Relaxed surfaces of Ti6C2N (C2/m)

Miller indices refer to the conventional cell with roughly a = 5.3 Å, b = 9.1 Å, c = 5.1 Å, beta = 110.1°. A slab's termination, or an adsorbate's site, needn't be the most stable one. Unless it was free, the lattice is the bulk crystal's, which may come from another functional.

A (001) slab (4 C, 2 N and 12 Ti atoms), relaxed in RPBE:
18
Lattice="5.3336 0 0 2.6481 4.6298 0 0 0 21.8327" pbc="T T F"
Ti 5.289 0.076 7.382
Ti 2.645 1.602 7.382
Ti 5.278 3.129 7.382
C 1.744 0.06 8.471
N 4.405 1.601 8.477
C 7.064 3.145 8.471
Ti 3.515 3.135 9.645
Ti 3.527 0.069 9.654
Ti 6.171 1.602 9.654
Ti 1.722 0.076 12.178
Ti 4.382 1.64 12.188
Ti 7.06 3.173 12.178
C 3.505 0.085 13.362
C 6.167 1.63 13.362
N 3.493 3.174 13.356
Ti 5.294 0.069 14.45
Ti 2.619 1.646 14.451
Ti 5.252 3.173 14.451

A (001) slab with CO added as an adsorbate (5 C, 2 N, 1 O and 12 Ti atoms), relaxed in RPBE with the first 9 atoms held:
20
Lattice="5.3336 0 0 2.6481 4.6298 0 0 0 21.8327" pbc="T T F"
Ti 5.289 0.076 6.132
Ti 2.645 1.602 6.132
Ti 5.278 3.129 6.132
C 1.744 0.06 7.221
N 4.405 1.601 7.227
C 7.064 3.145 7.221
Ti 3.527 0.069 8.404
Ti 6.171 1.602 8.404
Ti 3.515 3.135 8.395
Ti 1.724 0.064 10.852
Ti 7.065 3.145 10.948
Ti 4.371 1.623 10.959
C 3.5 0.06 12.091
C 6.163 1.604 12.095
N 3.5 3.171 12.069
Ti 5.359 0.046 13.22
Ti 5.214 3.212 13.22
Ti 2.55 1.503 13.31
C 1.761 0.12 14.527
O 3.764 3.63 14.852

A (001) slab with CO added as an adsorbate (5 C, 2 N, 1 O and 12 Ti atoms), relaxed in RPBE with the first 9 atoms held:
20
Lattice="5.3336 0 0 2.6481 4.6298 0 0 0 21.8327" pbc="T T F"
Ti 5.289 0.076 6.132
Ti 2.645 1.602 6.132
Ti 5.278 3.129 6.132
C 1.744 0.06 7.221
N 4.405 1.601 7.227
C 7.064 3.145 7.221
Ti 3.527 0.069 8.404
Ti 6.171 1.602 8.404
Ti 3.515 3.135 8.395
Ti 1.797 0.023 10.928
Ti 4.35 1.631 10.945
Ti 7.128 3.21 10.926
C 6.194 1.619 11.909
C 3.545 0.076 12.162
N 3.53 3.163 12.16
Ti 5.369 0.138 13.192
Ti 2.559 1.631 13.249
Ti 5.342 3.088 13.194
C 1.024 1.629 14.528
O 5.034 1.605 14.752

A (001) slab with CO added as an adsorbate (5 C, 2 N, 1 O and 12 Ti atoms), relaxed in RPBE with the first 9 atoms held:
20
Lattice="5.3336 0 0 2.6481 4.6298 0 0 0 21.8327" pbc="T T F"
Ti 5.289 0.076 6.132
Ti 2.645 1.602 6.132
Ti 5.278 3.129 6.132
C 1.744 0.06 7.221
N 4.405 1.601 7.227
C 7.064 3.145 7.221
Ti 3.527 0.069 8.404
Ti 6.171 1.602 8.404
Ti 3.515 3.135 8.395
Ti 1.75 0.109 10.943
Ti 4.401 1.585 10.948
Ti 7.015 3.154 10.939
N 3.499 3.168 11.933
C 3.506 0.068 12.172
C 6.167 1.613 12.172
Ti 5.175 3.159 13.213
Ti 2.651 4.615 13.21
Ti 2.658 1.698 13.256
C 3.394 2.994 14.589
O 4.054 4.138 14.798
